Relaxed structures from a DFT study of an interstitial O2 molecule in amorphous In-Zn oxide (In:Zn = 1:1)

They can include metastable forms and reference structures, such as a clean host or a free molecule. Learned potentials proposed many of the starting structures, and made any amorphous part.

A periodic cell (In36O92Zn36, net moment 2 μB), relaxed in r2SCAN:
164
Lattice="12.7732 0 0 0 12.7732 0 0 0 12.7732" pbc="T T T"
O 10.976 9.56 0.069
O 9.004 5.282 0.208
O 5.152 8.828 0.207
O 1.999 0.312 0.354
O 7.218 0.93 0.448
Zn 9.922 6.969 0.389
Zn 3.514 11.864 0.374
Zn 6.595 11.859 0.432
O 4.243 3.037 0.473
Zn 1.875 9.46 0.461
O 0.963 7.802 0.617
In 0.16 11.998 0.667
Zn 0.058 2.448 1.103
O 11.904 4.112 1.089
O 6.178 5.632 1.119
O 3.178 5.817 1.125
O 8.3 8.031 1.069
In 9.261 9.956 1.11
Zn 9.13 1.074 1.213
Zn 5.696 1.858 1.195
Zn 7.57 4.131 1.411
Zn 12.097 8.673 1.44
O 3.149 10.358 1.561
O 4.472 0.405 1.748
O 9.337 12.03 1.67
O 12.248 0.767 1.83
O 9.18 2.938 1.831
O 0.423 10.305 1.817
O 1.732 3.242 1.861
Zn 4.735 4.599 1.938
O 11.076 7.1 1.952
In 2.669 1.368 2.13
Zn 2.014 7.008 2.118
In 4.98 9.579 2.219
Zn 7.027 6.97 2.28
O 6.512 11.168 2.363
Zn 12.019 5.42 2.466
O 6.141 3.16 2.605
O 5.314 7.716 2.994
O 0.912 5.899 3.335
O 9.545 9.609 3.269
Zn 5.122 12.282 3.328
In 1.986 10.501 3.398
In 8.508 11.503 3.458
O 8.166 6.156 3.577
O 2.254 8.317 3.6
O 1.823 12.757 3.566
In 10.088 3.167 3.705
In 2.042 4.184 3.787
O 4.044 4.892 3.793
In 9.995 7.146 3.798
In 12.472 0.213 3.925
O 4.097 10.693 3.904
O 3.072 2.298 4.057
O 10.879 5.04 4.108
O 6.834 9.357 4.31
O 11.805 2.149 4.366
In 5.07 2.865 4.352
O 11.743 8.19 4.429
O 10.589 12.143 4.364
In 4.172 6.973 4.583
O 0.276 10.925 4.707
In 11.068 10.105 4.763
O 5.054 0.678 4.852
O 8.817 2.127 4.956
In 0.809 7.418 4.988
O 7.573 8.683 5.005
O 8.092 11.915 5.383
In 2.729 0.794 5.534
Zn 7.783 5.912 5.478
Zn 9.636 0.504 5.669
O 1.3 3.845 5.665
O 5.859 6.364 5.788
Zn 4.321 10.54 5.777
O 2.569 6.583 5.903
O 9.556 6.75 5.91
Zn 6.378 12.636 5.98
Zn 7.624 2.915 6.197
Zn 10.913 5.368 6.167
O 4.307 8.633 6.161
In 12.515 2.676 6.29
O 5.564 3.205 6.276
O 0.663 0.816 6.41
O 2.784 11.607 6.435
Zn 0.927 10.916 6.546
O 5.999 10.812 6.634
O 12.595 6.283 6.69
O 0.987 8.911 6.74
O 10.053 9.876 6.658
Zn 8.058 10.403 6.794
Zn 5.946 7.995 6.925
O 7.713 4.661 7.001
O 10.927 3.672 7.126
O 7.106 1.229 7.205
In 1.626 5.188 7.22
Zn 9.544 8.021 7.331
O 3.422 1.515 7.425
In 5.419 5.007 7.376
O 10.251 0.209 7.482
In 2.874 8.432 7.614
O 7.643 8.445 7.682
Zn 10.778 11.128 8.006
In 5.377 1.831 8.22
O 3.428 4.619 8.209
In 12.648 7.833 8.166
O 12.739 11.252 8.208
Zn 0.208 0.49 8.349
Zn 3.115 12.277 8.265
O 0.895 3.473 8.44
O 7.832 11.326 8.516
In 8.504 0.546 8.55
O 5.187 6.889 8.573
Zn 5.841 10.838 8.552
Zn 2.7 2.766 8.714
O 1.797 6.909 8.691
O 10.718 7.585 8.84
O 4.922 12.5 8.829
Zn 10.559 2.956 8.865
Zn 7.854 4.186 8.9
O 3.024 9.991 9.04
O 5.89 3.774 9.077
O 8.754 2.52 9.387
O 1.754 0.016 9.589
O 11.848 1.576 9.573
In 7.093 7.625 9.571
O 8.347 5.796 9.846
In 3.497 6.104 9.762
O 10.413 10.817 9.928
O 6.029 9.573 9.996
In 1.097 10.774 10.036
Zn 10.256 6.056 10.13
O 0.167 8.805 10.156
O 6.196 1.502 10.362
O 3.518 2.051 10.409
In 0.144 3.591 10.371
In 8.255 10.655 10.429
O 10.934 4.211 10.525
O 8.78 12.771 10.61
Zn 4.815 0.228 10.689
O 8.673 8.602 10.718
In 10.869 0.159 10.827
In 10.823 8.924 10.787
In 4.169 9.623 11.014
O 1.339 5.221 11.127
In 5.18 3.253 11.156
O 3.183 7.657 11.219
Zn 1.969 1.054 11.255
In 7.991 1.803 11.387
O 4.116 5.011 11.396
O 6.385 6.964 11.43
In 0.796 7.179 11.407
O 12.542 11.953 11.46
O 11.268 6.969 11.589
Zn 7.544 5.458 11.7
O 2.341 10.509 11.72
O 4.987 11.617 11.949
O 0.978 2.614 12
O 7.098 3.584 12.107
O 10.053 1.705 12.24
Zn 7.095 8.595 12.372
O 7.76 10.507 12.465
In 10.323 3.756 12.643
In 2.455 4.147 12.699
In 4.662 6.747 12.667

A periodic cell (In36O92Zn36, net moment 2 μB), relaxed in HSE06:
164
Lattice="12.7732 0 0 0 12.7732 0 0 0 12.7732" pbc="T T T"
O 10.92 9.494 0.067
O 9.029 5.289 0.2
O 5.128 8.816 0.23
O 2.012 0.34 0.351
O 7.196 0.935 0.426
O 4.278 3.073 0.417
Zn 9.92 6.996 0.396
Zn 3.519 11.882 0.401
Zn 1.868 9.484 0.482
Zn 6.603 11.85 0.451
O 0.965 7.82 0.601
In 0.199 12.028 0.653
Zn 0.099 2.47 1.083
O 11.894 4.094 1.075
O 6.189 5.635 1.116
O 3.194 5.83 1.098
O 8.282 8.049 1.073
In 9.244 9.963 1.115
Zn 9.093 1.088 1.2
Zn 5.671 1.858 1.185
Zn 7.57 4.126 1.406
Zn 12.094 8.674 1.421
O 3.145 10.379 1.578
O 9.281 12.039 1.667
O 4.438 0.435 1.777
O 12.288 0.78 1.818
O 9.176 2.941 1.847
O 0.406 10.336 1.793
O 1.774 3.242 1.867
Zn 4.749 4.593 1.919
O 11.075 7.095 1.965
Zn 2.005 7 2.1
In 2.63 1.352 2.178
In 4.949 9.56 2.238
Zn 7.026 6.971 2.288
Zn 12.018 5.404 2.446
O 6.479 11.146 2.372
O 6.128 3.139 2.605
O 5.297 7.716 3.028
O 0.912 5.879 3.304
O 9.531 9.647 3.258
Zn 5.083 12.259 3.331
In 1.956 10.501 3.396
In 8.501 11.512 3.461
O 8.175 6.156 3.586
O 2.164 8.354 3.555
O 1.795 12.745 3.585
In 10.083 3.146 3.71
In 2.057 4.199 3.802
O 4.059 4.857 3.772
In 10.02 7.078 3.814
In 12.443 0.192 3.89
O 4.065 10.669 3.918
O 3.048 2.285 4.092
O 10.886 5.005 4.105
In 5.052 2.833 4.337
O 11.782 2.108 4.371
O 6.845 9.36 4.369
O 10.574 12.134 4.353
O 11.715 8.178 4.456
In 4.202 6.917 4.597
O 0.24 10.924 4.702
In 11.04 10.094 4.756
O 5.038 0.658 4.855
O 7.603 8.643 4.946
O 8.822 2.125 4.961
In 0.802 7.419 4.954
O 8.074 11.906 5.375
Zn 7.793 5.9 5.489
In 2.725 0.789 5.566
Zn 9.628 0.49 5.667
O 1.278 3.844 5.656
O 5.865 6.36 5.805
O 2.536 6.503 5.757
Zn 4.307 10.512 5.786
O 9.571 6.722 5.923
Zn 6.364 12.623 5.99
Zn 7.606 2.888 6.196
O 5.57 3.196 6.24
Zn 10.939 5.354 6.183
O 4.258 8.6 6.218
In 12.516 2.663 6.262
O 0.683 0.837 6.451
Zn 0.903 10.934 6.539
O 2.773 11.604 6.453
O 5.981 10.799 6.649
O 12.62 6.285 6.686
O 0.973 8.913 6.735
O 10.049 9.883 6.655
Zn 8.051 10.412 6.821
O 7.709 4.637 6.999
Zn 5.914 7.971 6.973
O 10.964 3.655 7.133
O 7.09 1.213 7.221
In 1.65 5.199 7.184
Zn 9.543 8.023 7.323
O 3.437 1.52 7.435
In 5.448 4.976 7.366
O 10.222 0.202 7.487
O 7.637 8.448 7.677
In 2.83 8.547 7.659
Zn 10.783 11.134 8.01
In 5.376 1.812 8.237
O 3.449 4.655 8.169
In 12.662 7.816 8.155
O 12.745 11.261 8.221
Zn 3.112 12.269 8.293
Zn 0.232 0.499 8.377
O 0.925 3.527 8.47
O 7.824 11.331 8.546
In 8.496 0.547 8.557
O 5.268 6.836 8.595
O 1.85 6.939 8.635
Zn 5.846 10.836 8.574
Zn 2.721 2.804 8.699
O 10.741 7.581 8.823
O 4.923 12.498 8.842
Zn 10.583 2.94 8.874
Zn 7.859 4.184 8.902
O 5.892 3.745 9.059
O 3.005 10.055 9.07
O 8.767 2.515 9.38
O 1.756 0.016 9.623
O 11.859 1.571 9.591
In 7.111 7.631 9.58
In 3.539 6.135 9.723
O 8.355 5.797 9.845
O 10.422 10.807 9.931
O 5.992 9.551 10.003
Zn 10.264 6.055 10.128
O 0.18 8.798 10.142
In 1.078 10.79 10.061
O 6.21 1.505 10.362
O 3.548 2.071 10.387
In 0.168 3.645 10.378
In 8.293 10.662 10.435
O 10.957 4.209 10.528
O 8.803 0.006 10.607
Zn 4.856 0.219 10.698
O 8.683 8.614 10.692
In 10.872 0.18 10.831
In 10.828 8.913 10.771
In 4.163 9.633 11.044
In 5.196 3.271 11.137
Zn 2.012 1.1 11.25
O 1.337 5.256 11.153
O 3.211 7.666 11.184
In 7.993 1.806 11.377
O 4.124 5.028 11.351
O 6.404 6.98 11.44
In 0.792 7.196 11.412
O 12.498 11.926 11.48
O 11.28 6.976 11.572
Zn 7.562 5.47 11.704
O 2.33 10.507 11.726
O 1.015 2.655 11.984
O 4.979 11.618 11.97
O 7.114 3.589 12.082
O 10.036 1.723 12.237
Zn 7.076 8.614 12.38
O 7.765 10.511 12.451
In 10.322 3.76 12.635
In 4.672 6.742 12.638
In 2.487 4.165 12.686

A periodic cell (In36O92Zn36, charge -1, net moment 1 μB), relaxed in r2SCAN:
164
Lattice="12.7732 0 0 0 12.7732 0 0 0 12.7732" pbc="T T T"
O 11.024 9.611 0.048
O 8.999 5.272 0.208
O 5.18 8.847 0.2
O 1.995 0.293 0.36
O 7.197 0.923 0.42
Zn 9.915 6.953 0.405
Zn 3.519 11.845 0.398
Zn 6.575 11.844 0.377
O 4.242 3.035 0.489
Zn 1.897 9.433 0.468
O 0.957 7.792 0.638
In 0.159 11.968 0.651
Zn 0.033 2.434 1.122
O 11.851 4.082 1.147
O 6.192 5.627 1.111
O 3.172 5.806 1.141
O 8.307 8.049 1.054
In 9.293 9.973 1.075
Zn 9.076 1.02 1.244
Zn 5.691 1.848 1.206
Zn 7.558 4.122 1.404
Zn 12.094 8.68 1.447
O 3.171 10.323 1.57
O 4.442 0.42 1.745
O 12.242 0.736 1.82
O 9.151 2.907 1.826
O 0.434 10.297 1.827
O 9.25 11.988 1.769
O 1.709 3.24 1.871
Zn 4.741 4.603 1.942
O 11.079 7.106 1.954
In 2.645 1.369 2.133
Zn 2.016 6.999 2.137
Zn 7.013 6.989 2.299
In 5.012 9.555 2.273
O 6.422 11.204 2.277
Zn 12.008 5.435 2.495
O 6.137 3.154 2.613
O 5.216 7.624 2.896
O 9.666 9.535 3.228
Zn 5.09 12.299 3.323
O 0.914 5.891 3.356
In 1.996 10.483 3.399
In 8.345 11.275 3.485
O 8.176 6.186 3.571
O 2.27 8.296 3.621
O 1.817 12.758 3.569
In 10.088 3.184 3.682
In 2.031 4.176 3.805
O 4.038 4.868 3.795
In 9.977 7.233 3.798
In 12.477 0.198 3.923
O 4.084 10.71 3.911
O 3.061 2.297 4.065
O 10.866 5.051 4.115
O 7.024 9.524 4.087
O 11.808 2.151 4.336
In 5.061 2.876 4.367
O 10.64 12.116 4.385
O 11.785 8.175 4.462
In 4.165 6.958 4.569
O 0.333 10.889 4.732
O 5.051 0.695 4.849
In 11.114 10.101 4.766
O 8.842 2.177 4.98
In 0.848 7.415 5.03
O 7.475 8.932 5.178
O 8.104 11.978 5.366
In 2.708 0.806 5.542
Zn 7.796 5.944 5.471
Zn 9.644 0.503 5.604
O 1.283 3.83 5.681
O 5.857 6.349 5.767
Zn 4.293 10.543 5.785
O 2.605 6.533 5.936
O 9.564 6.78 5.906
Zn 6.378 12.655 5.977
O 4.327 8.63 6.098
Zn 7.626 2.955 6.201
Zn 10.918 5.396 6.152
In 12.475 2.671 6.274
O 5.551 3.243 6.293
O 0.654 0.833 6.416
O 2.789 11.634 6.452
Zn 6.113 8.133 6.614
Zn 0.981 10.844 6.571
O 5.972 10.842 6.625
O 12.608 6.283 6.702
O 10.099 9.874 6.661
Zn 8.078 10.396 6.686
O 1.111 8.867 6.788
O 7.705 4.698 7.007
O 10.931 3.702 7.14
O 7.103 1.257 7.197
In 1.613 5.161 7.248
Zn 9.554 8.037 7.346
O 10.277 0.228 7.446
O 3.424 1.528 7.432
In 5.383 5.07 7.388
In 3.036 8.307 7.674
O 7.651 8.391 7.717
Zn 10.79 11.142 7.988
In 5.384 1.876 8.21
O 3.41 4.586 8.24
In 12.69 7.843 8.177
O 12.758 11.233 8.205
Zn 0.202 0.479 8.344
Zn 3.137 12.313 8.263
O 7.869 11.302 8.444
In 8.521 0.536 8.501
O 0.882 3.458 8.473
Zn 5.86 10.853 8.536
O 4.996 6.96 8.565
Zn 2.685 2.747 8.742
O 1.78 6.868 8.732
O 10.749 7.584 8.845
O 4.944 12.522 8.822
Zn 10.557 2.956 8.866
Zn 7.853 4.196 8.894
O 5.883 3.825 9.086
O 3.06 9.94 9.06
O 8.746 2.517 9.369
In 7.01 7.624 9.537
O 1.763 0.011 9.583
O 11.836 1.565 9.576
O 8.332 5.804 9.848
In 3.446 6.061 9.82
O 10.419 10.819 9.917
O 6.044 9.602 9.996
In 1.125 10.758 10.023
Zn 10.239 6.063 10.14
O 0.172 8.808 10.174
O 6.175 1.53 10.353
O 3.498 2.046 10.445
In 0.126 3.586 10.395
In 8.25 10.636 10.375
O 10.915 4.202 10.55
O 8.761 12.765 10.563
Zn 4.779 0.259 10.678
O 8.664 8.587 10.7
In 10.854 0.141 10.82
In 10.818 8.919 10.777
In 4.173 9.623 11.018
In 5.179 3.261 11.171
O 1.333 5.213 11.155
Zn 1.936 1.032 11.27
O 3.159 7.653 11.27
In 7.984 1.792 11.366
O 4.115 5.006 11.442
O 6.358 6.96 11.408
In 0.795 7.183 11.423
O 12.563 11.982 11.439
O 11.258 6.972 11.601
Zn 7.538 5.467 11.696
O 2.333 10.505 11.732
O 4.96 11.631 11.922
O 0.958 2.604 12.022
O 7.107 3.581 12.102
O 10.028 1.661 12.255
Zn 7.114 8.601 12.342
O 7.789 10.524 12.427
In 10.294 3.718 12.667
In 2.451 4.136 12.723
In 4.661 6.77 12.706

A periodic cell (In36O92Zn36, charge -1, net moment 1 μB), relaxed in HSE06:
164
Lattice="12.7732 0 0 0 12.7732 0 0 0 12.7732" pbc="T T T"
O 10.985 9.577 0.047
O 9.022 5.265 0.215
O 5.147 8.829 0.221
O 2.005 0.317 0.354
O 7.177 0.921 0.411
O 4.277 3.078 0.425
Zn 9.913 6.965 0.409
Zn 6.579 11.833 0.395
Zn 3.524 11.869 0.417
Zn 1.887 9.47 0.486
O 0.975 7.812 0.611
In 0.191 11.998 0.64
Zn 0.074 2.458 1.101
O 6.199 5.634 1.114
O 3.19 5.819 1.103
O 8.298 8.067 1.058
In 9.284 9.975 1.08
Zn 5.666 1.856 1.19
O 11.833 4.059 1.153
Zn 9.037 1.013 1.251
Zn 7.556 4.115 1.403
Zn 12.098 8.675 1.412
O 3.161 10.357 1.584
O 4.412 0.453 1.768
O 12.28 0.75 1.807
O 9.144 2.896 1.846
O 0.423 10.324 1.8
O 9.178 11.972 1.791
O 1.755 3.238 1.868
Zn 4.748 4.609 1.933
O 11.076 7.11 1.963
Zn 2.011 6.988 2.115
In 2.607 1.351 2.174
Zn 7.001 6.998 2.307
In 4.964 9.533 2.282
O 6.373 11.169 2.287
Zn 11.988 5.426 2.488
O 6.116 3.142 2.61
O 5.186 7.623 2.93
O 9.639 9.539 3.238
O 0.91 5.872 3.321
Zn 5.035 12.272 3.323
In 1.963 10.479 3.4
In 8.278 11.224 3.485
O 8.177 6.216 3.579
O 2.195 8.323 3.579
O 1.794 12.75 3.586
In 10.095 3.162 3.684
In 2.036 4.183 3.809
O 4.035 4.846 3.782
In 9.978 7.224 3.8
In 12.46 0.19 3.89
O 4.047 10.678 3.926
O 3.036 2.284 4.096
O 10.856 5.026 4.111
O 6.999 9.469 4.113
O 11.815 2.136 4.326
In 5.041 2.846 4.349
O 10.65 12.115 4.378
O 11.758 8.179 4.471
In 4.18 6.923 4.593
O 0.306 10.89 4.72
O 5.039 0.675 4.844
In 11.088 10.104 4.761
O 8.862 2.167 4.981
In 0.821 7.411 4.985
O 7.408 8.922 5.211
O 8.089 11.949 5.35
Zn 7.802 5.961 5.479
Zn 9.628 0.471 5.595
In 2.71 0.802 5.574
O 1.272 3.843 5.674
O 5.852 6.334 5.772
O 2.554 6.514 5.826
Zn 4.297 10.524 5.791
O 9.578 6.768 5.91
Zn 6.375 12.648 5.978
In 12.483 2.669 6.242
Zn 7.627 2.926 6.193
O 5.579 3.215 6.249
Zn 10.931 5.383 6.152
O 4.287 8.605 6.175
O 0.678 0.863 6.455
O 2.777 11.63 6.464
Zn 0.94 10.891 6.56
O 5.951 10.853 6.649
O 12.625 6.281 6.702
O 10.099 9.881 6.656
Zn 8.052 10.376 6.705
Zn 6.049 8.05 6.758
O 1.034 8.889 6.772
O 7.711 4.676 7
O 10.972 3.689 7.146
O 7.102 1.238 7.21
In 1.64 5.181 7.218
Zn 9.557 8.042 7.337
O 10.25 0.22 7.446
O 3.446 1.535 7.442
In 5.443 5.014 7.366
O 7.662 8.405 7.735
In 2.913 8.455 7.663
Zn 10.787 11.147 7.992
In 5.394 1.839 8.225
O 3.449 4.637 8.185
In 12.681 7.817 8.168
O 12.758 11.257 8.221
Zn 3.136 12.29 8.287
Zn 0.228 0.497 8.372
In 8.52 0.532 8.509
O 0.926 3.522 8.509
O 7.867 11.302 8.472
O 5.201 6.88 8.566
Zn 5.872 10.854 8.562
Zn 2.722 2.795 8.726
O 1.845 6.911 8.68
O 10.76 7.575 8.838
O 4.941 12.517 8.842
Zn 10.581 2.938 8.872
Zn 7.865 4.186 8.895
O 5.893 3.773 9.062
O 3.029 10.005 9.066
O 8.763 2.506 9.367
O 1.769 0.011 9.613
O 11.848 1.562 9.593
In 7.069 7.617 9.565
In 3.558 6.125 9.737
O 8.352 5.787 9.861
O 10.429 10.808 9.923
O 6.019 9.582 10.011
In 1.101 10.778 10.043
Zn 10.257 6.054 10.154
O 0.186 8.798 10.154
O 6.191 1.526 10.364
O 3.529 2.065 10.424
In 0.148 3.64 10.405
In 8.283 10.638 10.382
O 10.935 4.191 10.564
O 8.785 12.767 10.563
Zn 4.803 0.261 10.691
O 8.683 8.6 10.696
In 10.858 0.156 10.821
In 10.829 8.912 10.772
In 4.172 9.638 11.036
In 5.198 3.278 11.147
O 1.312 5.242 11.198
O 3.203 7.662 11.206
Zn 1.975 1.078 11.261
In 7.987 1.785 11.365
O 4.122 5.027 11.369
O 6.391 6.972 11.432
In 0.833 7.206 11.41
O 12.524 11.955 11.457
O 11.269 6.986 11.595
Zn 7.559 5.468 11.711
O 2.327 10.496 11.724
O 4.952 11.634 11.941
O 0.991 2.64 12.005
O 7.121 3.578 12.085
O 10.011 1.662 12.262
Zn 7.093 8.622 12.358
O 7.793 10.528 12.418
In 10.29 3.705 12.673
In 2.484 4.155 12.696
In 4.674 6.758 12.667

A periodic cell (In36O92Zn36, charge -2), relaxed in r2SCAN:
164
Lattice="12.7732 0 0 0 12.7732 0 0 0 12.7732" pbc="T T T"
O 10.995 9.585 0.017
O 5.14 8.82 0.208
O 2.035 0.325 0.335
O 8.954 5.255 0.267
O 7.176 0.91 0.406
Zn 9.882 6.943 0.414
Zn 1.831 9.446 0.448
Zn 3.533 11.859 0.378
Zn 6.652 11.811 0.52
O 4.171 2.999 0.586
O 0.901 7.801 0.648
In 0.199 12.02 0.635
Zn 12.767 2.46 1.139
O 11.849 4.133 1.099
O 8.307 8.064 1.068
In 9.298 10.013 1.055
Zn 5.748 1.915 1.206
O 6.196 5.697 1.159
O 3.143 5.803 1.155
Zn 9.03 1.009 1.318
Zn 12.033 8.693 1.465
O 3.108 10.348 1.547
O 4.509 0.408 1.739
O 12.209 0.748 1.802
O 0.385 10.325 1.807
O 9.191 2.882 1.888
O 1.666 3.245 1.887
Zn 7.726 4.38 1.906
Zn 4.763 4.613 1.945
O 9.016 11.967 1.85
O 11.023 7.108 1.987
In 2.726 1.429 2.083
Zn 1.989 7.004 2.132
In 4.892 9.517 2.255
Zn 7.045 7.051 2.447
O 6.377 11.048 2.383
Zn 11.994 5.447 2.491
O 6.159 3.178 2.65
O 5.185 7.648 2.956
O 9.771 9.593 3.148
Zn 5.044 12.274 3.342
O 8.215 5.626 3.409
O 0.904 5.898 3.36
In 1.95 10.499 3.38
O 1.819 0.02 3.524
O 2.217 8.317 3.596
In 8.202 10.996 3.561
In 10.082 3.225 3.754
In 2.014 4.178 3.806
O 4.026 4.868 3.797
In 9.902 7.212 3.823
In 12.496 0.241 3.911
O 4.021 10.705 3.911
O 3.069 2.304 4.053
O 10.936 5.06 4.14
O 7.812 7.934 4.186
O 11.828 2.188 4.344
In 5.06 2.887 4.381
O 10.709 12.144 4.425
O 11.738 8.166 4.495
In 4.14 6.937 4.591
In 11.134 10.122 4.743
O 0.359 10.886 4.743
O 7.396 9.239 4.771
O 5.032 0.689 4.857
O 8.838 2.196 5.031
In 0.821 7.434 5.025
O 8.101 11.966 5.346
Zn 7.763 5.89 5.384
In 2.7 0.809 5.525
Zn 9.625 0.488 5.567
O 1.3 3.815 5.693
O 5.865 6.384 5.755
Zn 4.218 10.529 5.79
O 2.578 6.54 5.931
O 9.54 6.67 5.903
Zn 6.378 12.641 5.96
O 4.327 8.621 6.082
Zn 7.609 2.97 6.241
Zn 10.936 5.369 6.167
Zn 6.254 8.317 6.246
In 12.481 2.671 6.297
O 5.521 3.263 6.307
O 0.657 0.834 6.431
O 5.955 10.807 6.545
O 2.777 11.656 6.477
O 10.095 9.84 6.636
Zn 0.989 10.825 6.586
O 12.598 6.292 6.703
Zn 8.1 10.365 6.651
O 1.132 8.857 6.803
O 7.657 4.713 7.039
O 10.91 3.677 7.145
O 7.066 1.248 7.191
In 1.587 5.177 7.244
Zn 9.527 7.981 7.304
O 10.247 0.2 7.433
O 3.398 1.527 7.436
In 5.383 5.117 7.393
O 7.62 8.382 7.625
In 3.087 8.253 7.693
Zn 10.77 11.124 7.969
In 5.348 1.881 8.199
O 3.386 4.608 8.213
In 12.684 7.851 8.179
O 12.744 11.223 8.208
Zn 3.111 12.366 8.284
Zn 0.179 0.467 8.354
Zn 5.831 10.766 8.444
O 7.831 11.284 8.414
In 8.496 0.52 8.48
O 0.821 3.479 8.463
O 4.915 6.941 8.621
Zn 2.643 2.796 8.699
O 1.755 6.86 8.742
O 10.73 7.566 8.823
O 4.943 12.466 8.786
Zn 10.525 2.953 8.877
Zn 7.804 4.195 8.936
O 5.835 3.81 9.078
O 3.048 9.895 9.076
O 8.711 2.501 9.352
In 6.966 7.608 9.481
O 1.744 0.014 9.601
O 11.801 1.548 9.577
O 8.282 5.799 9.882
In 3.382 6.014 9.86
O 10.384 10.815 9.899
O 6.01 9.591 9.96
In 1.115 10.752 10.024
Zn 10.184 6.044 10.147
O 0.142 8.805 10.182
O 6.132 1.485 10.314
In 8.211 10.62 10.349
O 3.366 2.247 10.43
In 0.094 3.574 10.408
O 10.876 4.183 10.565
O 8.628 8.578 10.647
O 8.714 12.756 10.551
Zn 5.144 12.719 10.655
In 10.816 0.125 10.824
In 10.778 8.903 10.751
In 4.145 9.554 11.02
In 5.12 3.226 11.135
O 1.318 5.211 11.144
Zn 1.995 1.087 11.251
O 3.106 7.628 11.302
In 7.957 1.8 11.359
O 6.332 6.976 11.397
In 0.746 7.172 11.437
O 12.521 11.951 11.442
O 4.104 4.996 11.491
O 11.217 6.958 11.596
O 2.329 10.512 11.727
Zn 7.445 5.446 11.81
O 0.916 2.602 12.041
O 7.019 3.559 11.991
O 5.023 11.505 12.012
O 9.98 1.636 12.275
Zn 7.104 8.571 12.356
O 7.774 10.5 12.41
In 10.232 3.692 12.715
In 2.422 4.132 12.731
In 4.655 6.75 12.728

A periodic cell (In36O92Zn36, charge -2), relaxed in HSE06:
164
Lattice="12.7732 0 0 0 12.7732 0 0 0 12.7732" pbc="T T T"
O 10.959 9.557 0.016
O 5.116 8.806 0.224
O 2.038 0.335 0.334
O 8.973 5.257 0.267
O 7.153 0.918 0.394
Zn 9.877 6.959 0.422
Zn 3.535 11.869 0.393
O 4.236 3.049 0.5
Zn 1.825 9.468 0.457
Zn 6.659 11.805 0.528
O 0.905 7.814 0.632
In 0.216 12.036 0.62
Zn 0.036 2.48 1.112
O 11.835 4.111 1.106
O 3.158 5.81 1.129
O 8.296 8.086 1.07
In 9.287 10.019 1.058
Zn 5.721 1.916 1.209
O 6.197 5.709 1.167
Zn 8.985 1.012 1.316
Zn 12.03 8.689 1.442
O 3.099 10.366 1.559
O 4.466 0.441 1.766
O 12.257 0.76 1.792
O 0.376 10.347 1.784
O 9.183 2.881 1.91
O 1.72 3.232 1.882
Zn 7.727 4.391 1.93
Zn 4.773 4.613 1.936
O 8.955 11.958 1.853
O 11.013 7.11 2.003
In 2.667 1.383 2.139
Zn 1.976 6.987 2.116
In 4.858 9.504 2.261
O 6.338 11.032 2.388
Zn 11.972 5.437 2.494
Zn 7.038 7.065 2.457
O 6.139 3.169 2.663
O 5.172 7.662 2.996
O 9.756 9.613 3.146
O 0.9 5.875 3.34
Zn 5.003 12.257 3.344
O 8.216 5.646 3.412
In 1.92 10.484 3.38
O 1.79 0.005 3.554
O 2.151 8.33 3.563
In 8.162 10.966 3.557
In 10.088 3.195 3.761
In 2.02 4.18 3.808
O 4.02 4.85 3.788
In 9.895 7.199 3.832
In 12.475 0.228 3.884
O 3.984 10.688 3.917
O 3.044 2.288 4.086
O 10.923 5.028 4.141
O 7.822 7.95 4.199
O 11.83 2.162 4.343
In 5.037 2.861 4.378
O 10.713 12.136 4.417
O 11.716 8.162 4.511
In 4.156 6.904 4.61
In 11.114 10.117 4.739
O 0.339 10.872 4.742
O 7.395 9.213 4.767
O 5.021 0.671 4.86
O 8.849 2.187 5.038
In 0.806 7.431 5.002
O 8.084 11.944 5.329
Zn 7.77 5.892 5.391
Zn 9.609 0.461 5.563
In 2.693 0.806 5.56
O 1.284 3.829 5.684
O 5.867 6.382 5.765
Zn 4.214 10.521 5.79
O 2.549 6.526 5.865
O 9.55 6.662 5.905
Zn 6.371 12.627 5.969
O 4.304 8.606 6.104
Zn 7.599 2.947 6.24
Zn 10.95 5.362 6.165
In 12.487 2.668 6.274
O 5.532 3.255 6.281
Zn 6.24 8.317 6.271
O 0.678 0.864 6.473
O 2.771 11.658 6.489
O 10.095 9.848 6.632
Zn 0.98 10.825 6.583
O 5.945 10.791 6.56
O 12.614 6.293 6.702
Zn 8.096 10.365 6.665
O 1.119 8.853 6.802
O 7.656 4.696 7.034
O 7.056 1.23 7.204
O 10.95 3.669 7.151
In 1.601 5.186 7.224
Zn 9.532 7.985 7.3
O 10.219 0.187 7.433
O 3.417 1.534 7.447
In 5.412 5.097 7.386
O 7.625 8.39 7.633
In 3.054 8.298 7.692
Zn 10.775 11.127 7.974
In 5.355 1.865 8.217
O 3.405 4.639 8.179
In 12.696 7.836 8.175
O 12.751 11.226 8.218
Zn 3.115 12.371 8.297
Zn 0.199 0.469 8.38
O 7.826 11.288 8.436
In 8.492 0.519 8.487
O 0.85 3.524 8.498
Zn 5.838 10.77 8.465
O 4.984 6.918 8.617
Zn 2.668 2.831 8.695
O 1.79 6.873 8.713
O 10.753 7.567 8.813
O 4.942 12.463 8.803
Zn 10.55 2.938 8.884
Zn 7.807 4.191 8.939
O 5.836 3.788 9.06
O 3.036 9.9 9.081
O 8.726 2.494 9.34
In 6.975 7.615 9.487
O 1.751 0.001 9.624
O 11.808 1.536 9.59
In 3.432 6.048 9.82
O 8.29 5.805 9.871
O 10.391 10.806 9.905
O 5.992 9.58 9.976
In 1.113 10.749 10.028
Zn 10.193 6.044 10.151
O 0.152 8.796 10.175
O 6.147 1.486 10.317
O 3.409 2.239 10.408
In 0.112 3.629 10.421
In 8.239 10.621 10.35
O 8.737 12.761 10.548
O 10.895 4.179 10.574
O 8.637 8.589 10.628
In 10.783 8.897 10.744
Zn 5.142 12.735 10.668
In 10.819 0.136 10.824
In 4.14 9.556 11.026
In 5.139 3.242 11.129
Zn 2.024 1.115 11.244
O 1.312 5.238 11.175
In 7.96 1.797 11.35
O 3.128 7.632 11.274
O 4.11 5.014 11.441
O 6.353 6.986 11.405
In 0.761 7.188 11.435
O 12.492 11.935 11.454
O 11.222 6.971 11.589
O 2.326 10.504 11.719
Zn 7.473 5.456 11.8
O 7.051 3.57 11.935
O 0.956 2.637 12.022
O 5.015 11.515 12.024
O 9.964 1.646 12.279
Zn 7.088 8.59 12.36
O 7.781 10.507 12.397
In 10.223 3.687 12.728
In 2.464 4.142 12.712
In 4.668 6.742 12.703
